Relaxed crystal structures

Zr2Ga3C4 (P63/mmc), relaxed in r2SCAN:
{"group": "P6_3/mmc", "cell": {"a": 3.36, "c": 22.892}, "sites": [["Zr", "4f", "1/3", "2/3", 0.5568], ["Ga", "2c", "1/3", "2/3", 0.25], ["Ga", "4e", 0, 0, 0.1558], ["C", "2a", 0, 0, 0], ["C", "2b", 0, 0, 0.25], ["C", "4f", "1/3", "2/3", 0.1241]]}

Zr2Ga2AlC4 (P63/mmc), relaxed in r2SCAN:
{"group": "P6_3/mmc", "cell": {"a": 3.358, "c": 22.583}, "sites": [["Zr", "4f", "1/3", "2/3", 0.5576], ["Al", "2c", "1/3", "2/3", 0.25], ["Ga", "4e", 0, 0, 0.1576], ["C", "2a", 0, 0, 0], ["C", "2b", 0, 0, 0.25], ["C", "4f", "1/3", "2/3", 0.1261]]}

Hf2In3C4 (P63/mmc), relaxed in r2SCAN:
{"group": "P6_3/mmc", "cell": {"a": 3.53, "c": 24.854}, "sites": [["Hf", "4f", "1/3", "2/3", 0.5502], ["In", "2c", "1/3", "2/3", 0.25], ["In", "4e", 0, 0, 0.1481], ["C", "2a", 0, 0, 0], ["C", "2b", 0, 0, 0.25], ["C", "4f", "1/3", "2/3", 0.1059]]}

Hf2In2AlC4 (P63/mmc), relaxed in r2SCAN:
{"group": "P6_3/mmc", "cell": {"a": 3.393, "c": 25.147}, "sites": [["Hf", "4f", "1/3", "2/3", 0.5514], ["Al", "2c", "1/3", "2/3", 0.25], ["In", "4e", 0, 0, 0.151], ["C", "2a", 0, 0, 0], ["C", "2b", 0, 0, 0.25], ["C", "4f", "1/3", "2/3", 0.1052]]}

Hf2Ga3C4 (P63/mmc), relaxed in r2SCAN:
{"group": "P6_3/mmc", "cell": {"a": 3.336, "c": 22.787}, "sites": [["Hf", "4f", "1/3", "2/3", 0.5558], ["Ga", "2c", "1/3", "2/3", 0.25], ["Ga", "4e", 0, 0, 0.1549], ["C", "2a", 0, 0, 0], ["C", "2b", 0, 0, 0.25], ["C", "4f", "1/3", "2/3", 0.1224]]}

Ta2Al3C4 (P63/mmc), relaxed in r2SCAN:
{"group": "P6_3/mmc", "cell": {"a": 3.281, "c": 21.506}, "sites": [["Ta", "4f", "1/3", "2/3", 0.5525], ["Al", "2c", "1/3", "2/3", 0.25], ["Al", "4e", 0, 0, 0.1559], ["C", "2a", 0, 0, 0], ["C", "2b", 0, 0, 0.25], ["C", "4f", "1/3", "2/3", 0.1241]]}

Hf2Al3C4 (P63/mmc), relaxed in LDA:
{"group": "P6_3/mmc", "cell": {"a": 3.29, "c": 21.785}, "sites": [["Hf", "4f", "1/3", "2/3", 0.5578], ["Al", "2c", "1/3", "2/3", 0.25], ["Al", "4e", 0, 0, 0.1583], ["C", "2a", 0, 0, 0], ["C", "2b", 0, 0, 0.25], ["C", "4f", "1/3", "2/3", 0.1265]]}

Hf2Ga3C4 (P63/mmc), relaxed in LDA:
{"group": "P6_3/mmc", "cell": {"a": 3.298, "c": 22.408}, "sites": [["Hf", "4f", "1/3", "2/3", 0.556], ["Ga", "2c", "1/3", "2/3", 0.25], ["Ga", "4e", 0, 0, 0.1547], ["C", "2a", 0, 0, 0], ["C", "2b", 0, 0, 0.25], ["C", "4f", "1/3", "2/3", 0.1223]]}
